Relaxed structures from a DFT study of the etch step (*Si)3Si• + SF4(g) → (*Si)3SiF + SF3(g) (the dangling bond taking F from SF4) on Si(111), with one F on each top Si atom

They can include metastable forms and reference structures, such as a clean host or a free molecule. Learned potentials proposed many of the starting structures, and made any amorphous part.

A slab (F12H9SSi54, net moment 1 μB), relaxed in r2SCAN+rVV10 with the first 27 atoms held:
76
Lattice="11.531 0 0 -5.7655 9.9861 0 0 0 27.5" pbc="T T F"
H 1.922 1.11 6
H 5.765 1.11 6
H 9.609 1.11 6
H 0 4.438 6
H 3.844 4.438 6
H 7.687 4.438 6
H -1.922 7.767 6
H 1.922 7.767 6
H 5.766 7.767 6
Si 1.922 1.11 7.495
Si 5.765 1.11 7.495
Si 9.609 1.11 7.495
Si 0 4.438 7.495
Si 3.844 4.438 7.495
Si 7.687 4.438 7.495
Si -1.922 7.767 7.495
Si 1.922 7.767 7.495
Si 5.766 7.767 7.495
Si 0 0 8.28
Si 3.844 0 8.28
Si 7.687 0 8.28
Si -1.922 3.329 8.28
Si 1.922 3.329 8.28
Si 5.766 3.329 8.28
Si -3.844 6.657 8.28
Si 0 6.657 8.28
Si 3.844 6.657 8.28
Si -0.002 0.003 10.63
Si -1.916 3.324 10.628
Si 1.919 3.333 10.635
Si 5.765 3.329 10.633
Si 3.846 6.649 10.638
Si 0.006 6.662 10.622
Si 7.683 6.654 10.618
Si -1.924 9.985 10.623
Si 1.924 9.985 10.627
Si 0.004 2.219 11.435
Si 3.84 2.214 11.412
Si 7.689 2.217 11.41
Si 5.775 5.546 11.436
Si -1.919 5.551 11.379
Si 1.916 5.552 11.436
Si -3.845 8.87 11.397
Si -0.001 8.88 11.409
Si 3.845 8.872 11.412
Si -1.914 5.556 13.716
Si -3.847 8.864 13.744
Si 0.004 2.22 13.801
Si 3.834 2.202 13.768
Si 7.695 2.214 13.763
Si 5.794 5.541 13.804
Si 1.908 5.555 13.804
Si -0.005 8.882 13.763
Si 3.847 8.872 13.766
Si 3.85 4.432 14.448
Si 1.919 1.08 14.539
Si 5.768 1.116 14.523
Si 9.61 1.101 14.534
Si -0.026 4.447 14.544
Si 7.736 4.428 14.527
Si -1.924 7.761 14.509
Si 1.919 7.786 14.536
Si 5.767 7.768 14.538
F 1.933 0.962 16.134
F 5.755 1.143 16.129
F 9.59 1.089 16.136
F 7.878 4.407 16.119
F -0.163 4.504 16.135
F -1.93 7.743 16.11
F 5.77 7.809 16.138
F 1.893 7.854 16.136
F 2.323 3.613 16.816
S 3.881 4.212 16.914
F 5.389 4.877 17.054
F 3.268 5.661 17.081
F 3.862 3.944 18.489

A slab (F12H9SSi54, net moment 1 μB), relaxed in r2SCAN+rVV10 with the first 27 atoms held:
76
Lattice="11.531 0 0 -5.7655 9.9861 0 0 0 27.5" pbc="T T F"
H 1.922 1.11 6
H 5.765 1.11 6
H 9.609 1.11 6
H 0 4.438 6
H 3.844 4.438 6
H 7.687 4.438 6
H -1.922 7.767 6
H 1.922 7.767 6
H 5.766 7.767 6
Si 1.922 1.11 7.495
Si 5.765 1.11 7.495
Si 9.609 1.11 7.495
Si 0 4.438 7.495
Si 3.844 4.438 7.495
Si 7.687 4.438 7.495
Si -1.922 7.767 7.495
Si 1.922 7.767 7.495
Si 5.766 7.767 7.495
Si 0 0 8.28
Si 3.844 0 8.28
Si 7.687 0 8.28
Si -1.922 3.329 8.28
Si 1.922 3.329 8.28
Si 5.766 3.329 8.28
Si -3.844 6.657 8.28
Si 0 6.657 8.28
Si 3.844 6.657 8.28
Si 3.846 0.005 10.618
Si 11.527 0 10.629
Si -1.92 3.328 10.627
Si 1.929 3.33 10.638
Si 5.764 3.33 10.634
Si -3.844 6.66 10.623
Si -0.002 6.652 10.623
Si 3.838 6.658 10.636
Si 1.929 9.984 10.628
Si 0.004 2.22 11.412
Si 3.85 2.212 11.435
Si 7.69 2.218 11.408
Si -1.926 5.548 11.407
Si 1.915 5.551 11.435
Si 5.768 5.554 11.416
Si -3.838 8.881 11.394
Si -0.001 8.873 11.384
Si 3.846 8.873 11.436
Si -3.833 8.884 13.739
Si -0.001 8.865 13.724
Si 0.005 2.217 13.765
Si 3.861 2.196 13.802
Si 7.695 2.215 13.761
Si -1.929 5.55 13.76
Si 1.908 5.554 13.802
Si 5.775 5.565 13.773
Si 3.846 8.871 13.802
Si 3.852 4.433 14.445
Si 1.919 1.105 14.536
Si 5.798 1.077 14.528
Si 9.616 1.113 14.534
Si -0.021 4.43 14.535
Si 7.684 4.432 14.523
Si -1.919 7.772 14.509
Si 1.905 7.781 14.547
Si 5.793 7.787 14.54
F 5.882 0.985 16.122
F 1.881 1.075 16.136
F 9.614 1.137 16.135
F -0.097 4.42 16.134
F 7.66 4.427 16.128
F -1.913 7.783 16.11
F 5.912 7.849 16.134
F 1.792 7.861 16.139
F 3.853 6.169 16.807
S 4.04 4.508 16.917
F 4.141 2.864 17.066
F 2.469 4.387 17.066
F 4.249 4.658 18.493

A slab (F12H9SSi54, net moment 1 μB), relaxed in r2SCAN+rVV10 with the first 27 atoms held:
76
Lattice="11.531 0 0 -5.7655 9.9861 0 0 0 27.5" pbc="T T F"
H 1.922 1.11 6
H 5.765 1.11 6
H 9.609 1.11 6
H 0 4.438 6
H 3.844 4.438 6
H 7.687 4.438 6
H -1.922 7.767 6
H 1.922 7.767 6
H 5.766 7.767 6
Si 1.922 1.11 7.495
Si 5.765 1.11 7.495
Si 9.609 1.11 7.495
Si 0 4.438 7.495
Si 3.844 4.438 7.495
Si 7.687 4.438 7.495
Si -1.922 7.767 7.495
Si 1.922 7.767 7.495
Si 5.766 7.767 7.495
Si 0 0 8.28
Si 3.844 0 8.28
Si 7.687 0 8.28
Si -1.922 3.329 8.28
Si 1.922 3.329 8.28
Si 5.766 3.329 8.28
Si -3.844 6.657 8.28
Si 0 6.657 8.28
Si 3.844 6.657 8.28
Si -0.002 0.003 10.629
Si 3.846 0.002 10.624
Si 7.688 0 10.629
Si -1.919 3.324 10.629
Si 1.927 3.331 10.637
Si 5.759 3.326 10.635
Si 0.003 6.658 10.624
Si 3.839 6.652 10.635
Si 7.684 6.655 10.613
Si 0.006 2.221 11.427
Si 3.841 2.21 11.438
Si 7.686 2.219 11.415
Si 1.914 5.549 11.436
Si 5.771 5.55 11.409
Si -1.924 5.55 11.388
Si -3.842 8.871 11.387
Si 0 8.876 11.411
Si 3.844 8.874 11.415
Si -1.928 5.553 13.732
Si -3.841 8.868 13.732
Si 0.009 2.223 13.791
Si 3.843 2.229 13.805
Si 7.689 2.22 13.772
Si 1.93 5.541 13.802
Si 5.766 5.547 13.762
Si 0.003 8.878 13.768
Si 3.846 8.877 13.772
Si 1.926 1.082 14.528
Si 5.768 1.11 14.535
Si 9.613 1.11 14.53
Si 3.86 4.448 14.498
Si 7.691 4.444 14.515
Si -0.02 4.453 14.527
Si -1.923 7.765 14.506
Si 1.924 7.767 14.534
Si 5.774 7.766 14.515
F 1.888 0.917 16.133
F 5.782 1.099 16.141
F 9.621 1.115 16.137
F -0.175 4.504 16.133
F 7.708 4.451 16.121
F -1.937 7.756 16.111
F 1.922 7.781 16.14
F 5.79 7.777 16.12
F 2.345 3.56 16.658
S 1.434 3.049 18.054
F 2.762 2.431 18.571
F 1.575 4.514 18.555
F 0.732 2.661 19.481
